Relaxed structures from a DFT study of self-trapped holes (a peroxide at charge +2) in amorphous InGaZnO4 (cooled at 3 K/ps)

They can include metastable forms and reference structures, such as a clean host or a free molecule. Learned potentials proposed many of the starting structures, and made any amorphous part.

A periodic cell (24 Ga, 24 In, 96 O and 24 Zn atoms, charge +2), relaxed in r2SCAN:
168
Lattice="12.8775 0 0 0 12.8775 0 0 0 12.8775" pbc="T T T"
O 5.266 4.464 0.408
Zn 12.521 10.885 0.414
O 5.45 1.489 0.475
O 8.442 8.936 0.509
O 10.658 10.785 0.527
O 9.992 1.216 0.598
O 11.149 7.215 0.637
O 1.394 10.219 0.716
Zn 11.741 0.759 1.049
O 5.895 8.546 1.046
In 3.253 4.803 1.072
In 3.417 11.231 1.148
Zn 9.128 12.376 1.113
O 9.7 4.509 1.219
Ga 7.651 7.28 1.187
Zn 10.345 8.924 1.207
O 5.55 11.633 1.397
O 0.646 1.42 1.512
In 2.157 8.248 1.558
In 7.035 10.198 1.748
In 8.792 2.591 1.777
O 3.551 6.72 1.772
Ga 5.995 0.509 1.904
O 1.423 4.268 1.894
Ga 10.505 6.016 1.879
O 7.788 0.697 2.206
Zn 6.044 4.735 2.25
O 9.205 7.284 2.43
O 8.689 11.108 2.523
O 6.666 6.508 2.575
O 3.568 9.454 2.626
O 0.669 7.498 2.663
Ga 0.919 2.741 2.768
O 7.126 3.326 2.787
O 11.502 9.441 2.766
O 2.527 12.084 2.78
O 11.699 12.601 2.771
In 4.995 7.812 2.891
Zn 0.601 5.62 3.011
Zn 0.753 12.645 2.958
O 4.224 4.275 3.105
O 11.56 5.445 3.237
O 5.105 1.087 3.381
In 10.515 11.008 3.591
Ga 4.126 2.56 3.701
O 9.807 2.615 3.739
O 6.675 9.079 3.728
Ga 12.754 8.657 3.793
O 2.329 2.172 3.859
Zn 8.061 12.636 3.897
O 12.435 2.785 4.014
Zn 11.157 1.143 4.14
In 8.46 7.912 4.228
Ga 10.899 4.114 4.338
In 2.906 10.763 4.302
O 6.453 11.803 4.55
Zn 3.486 5.378 4.622
O 1.058 9.876 4.605
In 7.878 3.362 4.678
O 1.611 5.574 4.676
O 4.653 6.993 4.832
O 9.766 12.594 4.774
O 0.718 0.09 4.889
O 9.241 4.93 4.9
O 9.439 9.631 4.872
Ga 6.152 10.141 5.185
Ga 2.195 1.103 5.391
In 5.555 0.54 5.476
O 12.464 7.893 5.484
O 7.554 1.489 5.591
O 4.335 2.288 5.579
O 6.309 4.526 5.641
O 4.339 9.945 5.612
O 3.419 12.572 5.57
Ga 0.971 6.727 5.875
Ga 5.997 6.318 5.957
O 7.72 7.093 5.971
Zn 12.745 2.705 6.103
O 11.682 4.287 6.059
O 11.345 1.276 6.294
O 11.79 10.643 6.335
Zn 3.894 8.225 6.447
Ga 0.488 9.455 6.406
Ga 9.974 10.261 6.494
In 9.321 0.857 6.585
Ga 5.024 3.609 6.643
O 3.807 4.958 6.612
Zn 8.943 5.558 6.629
O 1.996 8.09 6.715
In 12.661 12.564 6.695
O 1.349 1.776 6.933
O 6.927 9.937 6.862
O 1.413 10.992 7.266
O 5.442 7.388 7.401
O 0.675 5.845 7.502
In 3.376 11.777 7.519
O 9.441 11.802 7.456
O 5.537 12.658 7.458
Ga 11.837 5.159 7.648
Zn 7.63 8.273 7.638
O 9.508 8.956 7.674
O 9.133 2.44 8.048
Zn 2.524 5.098 7.995
O 10.311 6.163 7.988
O 5.784 2.776 8.054
O 7.789 4.958 8.133
Ga 6.144 11.009 8.121
O 12.78 8.818 8.321
Ga 7.482 3.219 8.728
Zn 1.264 7.425 8.724
O 4.49 10.414 8.699
O 12.694 12.659 8.834
O 3.265 0.445 8.932
Zn 1.857 1.739 8.907
O 12.001 3.79 8.901
In 5.341 1.045 9.25
O 3.06 6.655 9.187
In 10.827 8.546 9.163
In 0.454 10.724 9.172
Ga 9.031 11.426 9.189
Ga 10.321 3.16 9.25
O 2.374 3.68 9.319
In 5.219 6.763 9.339
Ga 8.929 6.002 9.357
O 7.53 7.324 9.43
O 7.253 11.699 9.388
O 7.211 1.899 10.06
O 9.247 4.398 10.206
O 5.327 4.857 10.245
O 9.298 9.884 10.233
O 0.567 6.298 10.284
O 2.043 10.378 10.349
O 10.021 12.534 10.326
In 11.934 0.657 10.548
Zn 3.863 11.026 10.47
Ga 3.764 3.908 10.572
In 0.556 4.103 10.631
O 10.104 7.19 10.575
O 11.862 10.016 10.634
O 0.799 1.947 10.779
O 10.529 2.221 10.841
O 5.127 12.456 10.92
O 4.512 2.285 10.987
Zn 2.595 6.574 11.127
O 6.439 9.511 11.231
In 8.205 8.325 11.267
Zn 6.736 11.398 11.307
In 8.697 1.138 11.413
O 4.667 7.221 11.391
O 12.614 9.139 11.562
Zn 10.018 11.016 11.674
In 12.082 6.841 11.753
O 2.624 4.674 11.864
Ga 1.74 9.484 11.887
O 11.931 4.712 11.961
Zn 5.899 5.744 11.987
Ga 4.354 0.79 12.091
In 9.971 4.029 12.129
Zn 6.21 2.973 12.346
Ga 5.13 8.766 12.253
O 3.72 9.947 12.294
O 8.173 12.161 12.282
O 12.572 12.657 12.337
O 7.602 6.53 12.377
O 1.732 7.717 12.423
Zn 1.285 0.985 12.525
O 8.117 2.873 12.55
O 2.885 12.852 12.699

A periodic cell (24 Ga, 24 In, 96 O and 24 Zn atoms, charge +2), relaxed in HSE06:
168
Lattice="12.8775 0 0 0 12.8775 0 0 0 12.8775" pbc="T T T"
O 5.26 4.487 0.425
Zn 12.526 10.888 0.374
O 5.427 1.478 0.495
O 8.437 8.929 0.523
O 10.668 10.766 0.521
O 9.996 1.236 0.611
O 11.134 7.189 0.628
O 1.399 10.223 0.707
O 5.883 8.559 1.045
Zn 11.741 0.752 1.059
In 3.249 4.815 1.091
In 3.414 11.233 1.143
Zn 9.088 12.416 1.106
O 9.69 4.497 1.193
Ga 7.644 7.284 1.188
Zn 10.356 8.911 1.199
O 5.548 11.626 1.416
O 0.648 1.423 1.52
In 2.158 8.247 1.56
In 7.03 10.19 1.743
In 8.797 2.595 1.777
O 3.536 6.714 1.809
Ga 5.982 0.499 1.917
O 1.434 4.27 1.917
Ga 10.484 5.998 1.875
O 7.771 0.713 2.211
Zn 6.032 4.743 2.278
O 9.187 7.258 2.446
O 8.671 11.125 2.501
O 6.643 6.524 2.559
O 3.561 9.448 2.614
O 0.659 7.521 2.653
Ga 0.924 2.742 2.773
O 7.152 3.351 2.785
O 11.47 9.425 2.795
O 2.532 12.063 2.781
O 11.704 12.589 2.771
In 4.989 7.82 2.887
Zn 0.589 5.639 3.014
Zn 0.764 12.66 2.972
O 4.218 4.258 3.116
O 11.548 5.416 3.217
O 5.115 1.092 3.396
In 10.492 11.016 3.553
Ga 4.118 2.549 3.715
O 9.812 2.605 3.725
O 6.683 9.09 3.72
Ga 12.755 8.67 3.798
O 2.327 2.155 3.868
Zn 8.056 12.643 3.898
O 12.439 2.771 4.012
Zn 11.154 1.13 4.136
In 8.466 7.95 4.222
Ga 10.902 4.097 4.338
In 2.908 10.752 4.295
Zn 3.483 5.384 4.625
O 1.064 9.878 4.611
O 6.459 11.812 4.577
In 7.883 3.349 4.674
O 1.611 5.612 4.671
O 4.67 6.991 4.826
O 9.764 12.581 4.767
O 0.718 0.079 4.907
O 9.248 4.881 4.923
O 9.444 9.649 4.873
Ga 6.149 10.145 5.177
Ga 2.192 1.088 5.398
In 5.559 0.544 5.487
O 12.474 7.906 5.485
O 7.567 1.493 5.598
O 4.352 2.286 5.582
O 6.319 4.531 5.646
O 4.342 9.924 5.569
O 3.42 12.566 5.583
Ga 6.014 6.325 5.945
Ga 0.972 6.74 5.886
O 7.733 7.102 5.95
Zn 12.738 2.681 6.091
O 11.701 4.281 6.051
O 11.346 1.249 6.291
Zn 3.9 8.22 6.434
Ga 0.501 9.457 6.412
O 11.806 10.641 6.368
Ga 9.993 10.273 6.488
In 9.328 0.847 6.579
Ga 5.028 3.617 6.635
O 3.791 4.938 6.609
Zn 8.943 5.558 6.628
O 1.998 8.097 6.717
In 12.662 12.554 6.706
O 1.352 1.769 6.934
O 6.897 9.925 6.861
O 1.42 10.996 7.282
O 5.438 7.359 7.403
O 0.669 5.851 7.505
In 3.362 11.812 7.533
O 9.442 11.805 7.454
O 5.539 12.676 7.464
Ga 11.836 5.152 7.636
Zn 7.65 8.278 7.633
O 9.522 8.985 7.684
O 9.157 2.44 8.029
O 5.783 2.786 8.047
Zn 2.524 5.098 8.005
O 10.312 6.15 7.981
O 7.808 4.94 8.141
Ga 6.133 11.021 8.107
O 12.777 8.815 8.333
Ga 7.495 3.195 8.686
Zn 1.244 7.411 8.741
O 4.475 10.449 8.685
O 12.674 12.631 8.84
O 3.275 0.474 8.931
Zn 1.858 1.76 8.908
O 11.998 3.796 8.898
In 5.339 1.065 9.245
Ga 10.322 3.166 9.245
O 3.048 6.656 9.194
In 10.827 8.57 9.172
In 0.456 10.711 9.172
Ga 9.04 11.411 9.183
O 2.37 3.692 9.347
In 5.197 6.757 9.334
Ga 8.937 5.994 9.352
O 7.553 7.321 9.423
O 7.263 11.663 9.37
O 7.236 1.863 9.998
O 9.277 4.405 10.215
O 9.307 9.879 10.247
O 5.303 4.877 10.251
O 0.565 6.284 10.322
O 10.019 12.526 10.32
O 2.031 10.408 10.365
In 11.929 0.647 10.541
Zn 3.859 11.04 10.467
Ga 3.764 3.909 10.596
In 0.542 4.097 10.627
O 10.121 7.197 10.56
O 11.893 9.983 10.642
O 0.779 1.95 10.772
O 10.52 2.202 10.821
O 5.132 12.474 10.907
O 4.528 2.293 10.995
Zn 2.591 6.559 11.137
In 8.199 8.32 11.264
O 6.46 9.519 11.251
Zn 6.738 11.407 11.281
In 8.685 1.138 11.374
O 4.685 7.249 11.368
O 12.627 9.114 11.542
In 12.023 6.809 11.732
Zn 9.989 11.032 11.689
O 2.638 4.671 11.892
O 11.917 4.687 11.948
Ga 1.752 9.49 11.888
Zn 5.884 5.763 11.988
Ga 4.359 0.795 12.084
In 9.975 3.983 12.125
Ga 5.133 8.784 12.248
O 3.739 9.978 12.285
O 8.174 12.181 12.263
O 12.563 12.672 12.331
Zn 6.202 2.981 12.433
O 7.59 6.55 12.376
O 1.807 7.743 12.429
Zn 1.282 0.982 12.527
O 8.111 2.844 12.535
O 2.894 12.865 12.703

A periodic cell (24 Ga, 24 In, 96 O and 24 Zn atoms, charge +1, net moment 1 μB), relaxed in r2SCAN:
168
Lattice="12.8775 0 0 0 12.8775 0 0 0 12.8775" pbc="T T T"
Zn 12.498 10.775 0.136
O 5.518 1.447 0.397
O 5.26 4.399 0.37
O 8.43 8.92 0.545
O 10.647 10.8 0.52
O 9.983 1.195 0.608
O 11.118 7.222 0.641
O 1.379 10.17 0.665
Zn 11.727 0.666 1.042
In 3.251 4.791 1.052
O 5.893 8.522 1.064
In 3.387 11.193 1.119
Zn 9.116 12.352 1.128
Ga 7.647 7.259 1.21
Zn 10.344 8.945 1.204
O 9.721 4.508 1.253
O 5.54 11.608 1.39
O 0.622 1.391 1.516
In 2.156 8.241 1.547
In 8.794 2.585 1.776
O 3.539 6.699 1.777
In 7.023 10.178 1.771
Ga 6.002 0.49 1.863
O 1.418 4.26 1.888
Ga 10.509 6.031 1.899
O 7.788 0.68 2.213
Zn 6.041 4.686 2.193
O 9.18 7.256 2.468
O 8.686 11.085 2.546
O 6.636 6.457 2.554
O 3.568 9.426 2.636
Ga 0.912 2.726 2.749
O 0.663 7.507 2.664
O 7.116 3.296 2.789
O 11.426 9.387 2.832
O 2.501 12.034 2.761
O 11.674 12.593 2.8
In 4.991 7.776 2.897
Zn 0.733 12.611 2.938
Zn 0.61 5.621 3.01
O 4.224 4.266 3.087
O 5.096 1.061 3.336
O 11.567 5.462 3.256
In 10.507 11.004 3.633
Ga 4.139 2.547 3.668
O 9.804 2.614 3.738
O 6.688 9.045 3.748
O 2.34 2.161 3.822
Ga 12.749 8.654 3.81
Zn 8.062 12.637 3.909
O 12.433 2.784 3.997
Zn 11.149 1.145 4.142
Ga 10.895 4.116 4.335
In 8.503 7.927 4.268
In 2.905 10.736 4.296
O 6.458 11.777 4.548
Zn 3.497 5.359 4.625
O 1.046 9.876 4.623
In 7.87 3.352 4.673
O 1.623 5.591 4.671
O 4.663 6.977 4.841
O 9.757 12.604 4.798
O 0.713 0.091 4.865
O 9.231 4.913 4.909
O 9.435 9.647 4.951
Ga 6.166 10.118 5.199
In 5.555 0.523 5.448
Ga 2.201 1.095 5.351
O 4.374 2.286 5.54
O 12.465 7.897 5.507
O 3.428 12.566 5.535
O 7.554 1.478 5.587
O 4.348 9.937 5.62
O 6.324 4.531 5.661
Ga 0.977 6.732 5.883
O 11.702 4.295 6.039
Ga 6.019 6.328 5.967
O 7.745 7.102 6.002
Zn 12.768 2.723 6.071
O 11.34 1.3 6.302
Ga 0.487 9.457 6.446
O 11.808 10.678 6.364
Zn 3.901 8.218 6.472
In 9.318 0.872 6.61
Ga 5.029 3.596 6.638
O 3.789 4.919 6.607
Zn 8.897 5.491 6.65
Ga 10.008 10.261 6.567
O 2.005 8.093 6.715
In 12.682 12.604 6.688
O 1.38 1.816 6.869
O 6.954 9.92 6.875
O 1.435 11.026 7.241
O 5.435 7.371 7.404
O 5.54 12.644 7.437
O 0.672 5.848 7.503
In 3.405 11.774 7.494
O 9.447 11.819 7.487
Ga 11.835 5.153 7.639
Zn 7.727 8.289 7.67
O 9.589 8.994 7.801
O 10.272 6.071 7.949
O 5.786 2.744 8.044
Zn 2.505 5.068 7.995
O 9.089 2.441 8.107
Ga 6.154 11.001 8.118
O 7.737 4.981 8.181
O 12.841 8.877 8.361
Zn 1.263 7.434 8.739
O 4.503 10.392 8.676
O 0.061 0.024 8.812
Ga 7.44 3.254 8.781
O 3.253 0.447 8.884
Zn 1.744 1.645 8.898
O 11.993 3.785 8.898
In 5.306 1.029 9.243
O 3.083 6.627 9.17
In 0.543 10.843 9.167
Ga 9.01 11.455 9.217
Ga 10.304 3.192 9.276
O 2.338 3.64 9.303
In 5.252 6.713 9.333
Ga 8.981 6.061 9.36
O 7.534 7.34 9.441
In 10.925 8.816 9.376
O 7.228 11.741 9.387
O 7.133 1.99 10.171
O 9.253 4.451 10.227
O 5.32 4.801 10.245
O 0.593 6.285 10.28
O 9.2 9.946 10.334
O 2.086 10.29 10.329
O 11.692 10.631 10.285
O 9.943 12.667 10.288
In 11.918 0.656 10.524
Ga 3.728 3.869 10.547
O 10.125 7.26 10.55
Zn 3.905 10.915 10.482
In 0.539 4.106 10.635
O 0.772 1.97 10.839
O 10.547 2.27 10.874
O 5.098 12.42 10.903
O 4.449 2.239 10.962
Zn 2.617 6.533 11.097
In 8.194 8.325 11.295
O 6.424 9.515 11.254
Zn 6.738 11.402 11.318
O 4.7 7.185 11.385
In 8.704 1.189 11.453
O 12.593 9.071 11.562
Zn 10.024 11.12 11.665
In 12.116 6.892 11.761
Ga 1.649 9.382 11.835
O 2.62 4.644 11.855
O 11.936 4.766 11.971
Zn 5.912 5.706 11.992
Ga 4.34 0.755 12.082
In 9.981 4.082 12.148
Zn 6.223 2.928 12.189
Ga 5.13 8.732 12.268
O 3.721 9.899 12.301
O 8.158 12.198 12.29
O 12.561 12.65 12.31
O 7.607 6.517 12.39
O 1.774 7.636 12.43
Zn 1.267 0.996 12.531
O 8.132 2.923 12.576
O 2.869 12.858 12.728

A periodic cell (24 Ga, 24 In, 96 O and 24 Zn atoms, charge +1, net moment 1 μB), relaxed in HSE06:
168
Lattice="12.8775 0 0 0 12.8775 0 0 0 12.8775" pbc="T T T"
Zn 12.503 10.756 0.079
O 5.252 4.46 0.412
O 5.446 1.446 0.468
O 10.657 10.784 0.513
O 9.987 1.212 0.61
O 11.098 7.194 0.631
O 8.424 8.915 0.557
O 1.395 10.179 0.667
Zn 11.723 0.645 1.042
In 3.241 4.813 1.08
O 5.875 8.533 1.059
In 3.379 11.204 1.116
Zn 9.079 12.386 1.106
O 9.703 4.49 1.214
Ga 7.64 7.265 1.21
Zn 10.355 8.931 1.195
O 5.535 11.601 1.418
O 0.621 1.391 1.518
In 2.154 8.245 1.567
In 8.8 2.581 1.769
In 7.019 10.172 1.757
Ga 5.982 0.473 1.899
O 1.423 4.26 1.91
Ga 10.483 6.006 1.886
O 3.51 6.69 1.857
O 7.768 0.696 2.213
Zn 6.025 4.713 2.256
O 9.164 7.228 2.479
O 8.665 11.107 2.519
O 6.62 6.49 2.553
O 3.562 9.43 2.63
Ga 0.912 2.722 2.75
O 0.644 7.527 2.658
O 7.146 3.327 2.78
O 2.512 12.027 2.768
O 11.68 12.582 2.799
In 4.984 7.797 2.897
O 11.405 9.378 2.851
Zn 0.594 5.638 3.014
Zn 0.745 12.627 2.952
O 4.216 4.247 3.106
O 11.55 5.423 3.226
O 5.111 1.072 3.375
In 10.482 11.012 3.583
Ga 4.123 2.536 3.691
O 9.808 2.6 3.721
O 6.695 9.067 3.734
O 2.332 2.141 3.832
Ga 12.745 8.668 3.817
Zn 8.055 12.642 3.905
O 12.436 2.769 3.996
Zn 11.148 1.131 4.136
Ga 10.899 4.095 4.334
In 8.499 7.963 4.252
In 2.905 10.735 4.295
Zn 3.487 5.378 4.622
O 1.052 9.879 4.63
O 6.462 11.796 4.579
In 7.875 3.338 4.665
O 1.616 5.624 4.67
O 4.68 6.98 4.836
O 9.755 12.588 4.786
O 0.718 0.078 4.886
O 9.24 4.862 4.927
O 9.439 9.663 4.935
Ga 6.159 10.128 5.186
Ga 2.197 1.083 5.366
In 5.558 0.534 5.471
O 12.472 7.908 5.509
O 7.566 1.485 5.597
O 4.368 2.283 5.555
O 4.35 9.918 5.575
O 3.425 12.561 5.56
O 6.326 4.532 5.655
Ga 0.977 6.745 5.895
O 11.72 4.288 6.032
Ga 6.033 6.33 5.954
O 7.754 7.108 5.974
Zn 12.758 2.696 6.064
O 11.346 1.266 6.29
O 11.821 10.672 6.401
Zn 3.907 8.214 6.453
Ga 0.5 9.458 6.452
Ga 10.018 10.278 6.545
In 9.33 0.861 6.595
Ga 5.023 3.61 6.628
O 3.773 4.914 6.601
Zn 8.911 5.504 6.641
O 2.008 8.099 6.714
In 12.685 12.587 6.699
O 1.379 1.804 6.883
O 6.917 9.91 6.87
O 1.438 11.026 7.268
O 5.434 7.346 7.404
O 5.536 12.665 7.448
O 0.67 5.854 7.509
In 3.382 11.82 7.524
O 9.443 11.822 7.476
Ga 11.839 5.148 7.627
Zn 7.73 8.292 7.658
O 9.586 9.018 7.781
O 10.284 6.074 7.947
O 9.14 2.459 8.049
O 5.779 2.768 8.034
Zn 2.512 5.072 8.008
Ga 6.135 11.011 8.1
O 7.767 4.96 8.173
O 12.835 8.863 8.365
Ga 7.47 3.218 8.709
O 4.481 10.434 8.668
Zn 1.247 7.421 8.757
O 0.022 12.85 8.821
O 3.272 0.486 8.907
Zn 1.758 1.676 8.907
O 11.999 3.795 8.897
In 5.329 1.055 9.243
O 3.07 6.635 9.177
In 0.523 10.813 9.177
Ga 9.015 11.437 9.203
Ga 10.312 3.198 9.26
O 2.35 3.657 9.337
Ga 8.979 6.042 9.348
In 5.227 6.723 9.328
In 10.906 8.803 9.343
O 7.556 7.331 9.431
O 7.236 11.696 9.364
O 7.204 1.903 10.034
O 9.283 4.45 10.227
O 5.3 4.839 10.25
O 0.598 6.279 10.329
O 9.203 9.93 10.325
O 2.07 10.326 10.35
O 11.717 10.529 10.339
O 9.958 12.634 10.281
In 11.914 0.653 10.518
O 10.141 7.261 10.535
Zn 3.891 10.96 10.479
Ga 3.746 3.874 10.575
In 0.534 4.105 10.637
O 0.757 1.974 10.824
O 10.529 2.245 10.842
O 5.115 12.45 10.896
O 4.518 2.269 10.995
Zn 2.615 6.516 11.108
In 8.189 8.318 11.287
O 6.448 9.517 11.269
Zn 6.742 11.402 11.284
In 8.683 1.176 11.394
O 4.721 7.221 11.36
O 12.635 9.031 11.601
In 12.044 6.866 11.732
Zn 10.01 11.106 11.665
Ga 1.693 9.389 11.849
O 2.641 4.639 11.888
O 11.917 4.741 11.951
Zn 5.901 5.734 11.985
Ga 4.347 0.766 12.077
In 9.982 4.026 12.134
Ga 5.13 8.757 12.26
O 3.753 9.953 12.288
O 8.153 12.213 12.264
O 12.552 12.654 12.296
Zn 6.19 2.956 12.381
O 7.601 6.537 12.39
O 1.903 7.673 12.449
Zn 1.26 0.986 12.529
O 8.108 2.877 12.546
O 2.876 12.866 12.713

A periodic cell (24 Ga, 24 In, 96 O and 24 Zn atoms, charge +1, net moment 1 μB), relaxed in HSE06:
168
Lattice="12.8775 0 0 0 12.8775 0 0 0 12.8775" pbc="T T T"
O 5.276 4.438 0.39
O 5.367 1.455 0.493
O 10.695 10.716 0.453
O 10.008 1.161 0.643
O 11.104 7.191 0.649
O 8.403 8.917 0.609
O 1.261 10.135 0.73
Zn 11.735 0.561 0.928
Zn 9.091 12.285 0.975
In 3.267 4.775 1.052
O 5.902 8.521 1.095
In 3.428 11.172 1.102
O 9.7 4.487 1.24
Ga 7.608 7.272 1.224
Zn 10.275 8.872 1.179
O 0.607 1.319 1.437
Zn 12.437 10.685 1.38
In 2.197 8.223 1.454
O 5.551 11.578 1.491
O 3.554 6.686 1.734
In 8.809 2.543 1.759
In 7.043 10.181 1.814
Ga 6.035 0.463 1.861
O 1.43 4.235 1.865
Ga 10.478 6.001 1.893
O 7.809 0.671 2.223
Zn 6.05 4.689 2.226
O 9.19 7.26 2.499
O 8.776 11.072 2.499
O 6.639 6.466 2.585
O 0.712 7.513 2.618
O 3.558 9.383 2.621
O 11.888 12.226 2.568
Ga 0.922 2.684 2.665
O 2.582 11.997 2.75
O 7.157 3.306 2.78
O 11.545 9.438 2.77
In 4.982 7.768 2.894
Zn 0.613 5.62 2.972
Zn 0.869 12.728 2.959
O 4.222 4.225 3.081
O 11.567 5.441 3.227
O 5.189 1.048 3.377
Ga 4.161 2.493 3.626
O 2.364 2.064 3.712
O 9.817 2.64 3.728
In 10.501 10.963 3.7
Ga 12.833 8.627 3.805
O 6.717 9.061 3.764
O 12.45 2.727 3.925
Zn 8.116 12.694 3.911
Zn 11.155 1.215 4.203
Ga 10.875 4.139 4.328
In 8.486 7.923 4.284
In 2.952 10.708 4.28
Zn 3.493 5.337 4.619
O 1.62 5.6 4.636
O 1.086 9.879 4.614
O 6.566 11.783 4.625
In 7.877 3.338 4.664
O 9.882 12.66 4.71
O 4.683 6.951 4.829
O 0.729 0.151 4.873
O 9.217 4.899 4.925
O 9.51 9.597 5.005
Ga 6.193 10.125 5.222
Ga 2.27 1.12 5.348
In 5.601 0.514 5.479
O 4.356 2.252 5.513
O 12.494 7.896 5.478
O 3.459 12.554 5.546
O 7.626 1.456 5.578
O 6.31 4.514 5.646
O 4.374 9.918 5.587
Ga 0.99 6.713 5.875
Zn 12.807 2.732 6.013
O 11.733 4.297 5.994
Ga 6.031 6.312 5.976
O 7.745 7.111 6.015
O 11.358 1.31 6.322
O 11.843 10.673 6.31
Zn 3.919 8.193 6.431
Ga 0.54 9.451 6.441
Ga 4.991 3.586 6.601
O 3.74 4.885 6.591
Ga 10.054 10.265 6.635
In 9.343 0.868 6.681
Zn 8.88 5.484 6.662
O 2.023 8.077 6.668
In 12.679 12.594 6.657
O 1.476 1.954 6.792
O 6.912 9.882 6.903
O 1.48 11.041 7.225
O 5.401 7.315 7.409
O 0.663 5.839 7.486
In 3.461 11.798 7.509
O 9.484 11.833 7.492
O 5.616 12.638 7.486
Ga 11.828 5.134 7.615
Zn 7.751 8.313 7.702
O 10.269 6.054 7.938
O 9.588 9.095 7.949
O 5.763 2.757 8
Zn 2.498 5.044 8.02
O 9.094 2.518 8.06
O 7.71 5.007 8.182
Ga 6.212 10.992 8.191
O 0.043 8.889 8.344
O 0.169 0.166 8.73
Ga 7.414 3.269 8.74
Zn 1.259 7.402 8.742
O 4.505 10.448 8.738
O 3.275 0.51 8.825
Zn 1.736 1.667 8.812
O 11.964 3.793 8.893
In 0.568 10.927 9.109
In 5.287 1.082 9.249
O 3.06 6.622 9.184
Ga 10.257 3.254 9.288
In 5.222 6.734 9.348
Ga 9.297 11.386 9.328
O 2.306 3.634 9.352
Ga 8.961 6.087 9.36
In 11.044 8.778 9.403
O 7.447 11.456 9.408
O 7.544 7.382 9.459
O 11.451 10.931 9.591
O 7.124 1.984 10.08
O 9.882 0.003 10.208
O 9.207 4.491 10.241
O 5.283 4.833 10.247
O 0.559 6.261 10.283
In 11.843 0.752 10.374
O 10.113 7.235 10.516
O 1.907 10.432 10.511
Ga 3.714 3.884 10.582
In 0.5 4.1 10.648
Zn 3.825 10.896 10.559
O 9.497 9.997 10.677
O 0.695 1.964 10.88
O 10.525 2.361 10.889
O 5.103 12.431 10.853
O 4.452 2.26 11.002
Zn 2.586 6.586 11.122
In 8.272 8.37 11.323
O 12.291 9.03 11.343
O 6.505 9.504 11.3
Zn 6.799 11.4 11.274
In 8.65 1.196 11.401
O 4.7 7.226 11.384
Zn 11.135 10.848 11.522
In 12.052 6.863 11.739
O 2.627 4.689 11.878
Ga 1.175 9.446 11.86
O 11.904 4.764 11.975
Zn 5.914 5.735 11.979
Ga 4.339 0.728 12.062
In 9.947 4.075 12.142
O 12.37 12.475 12.069
Zn 6.184 2.907 12.338
Ga 5.177 8.757 12.28
O 3.803 9.944 12.341
Zn 1.214 0.846 12.417
O 7.606 6.559 12.401
O 1.67 7.737 12.368
O 7.851 12.451 12.402
O 8.105 2.894 12.578
O 2.855 12.802 12.674
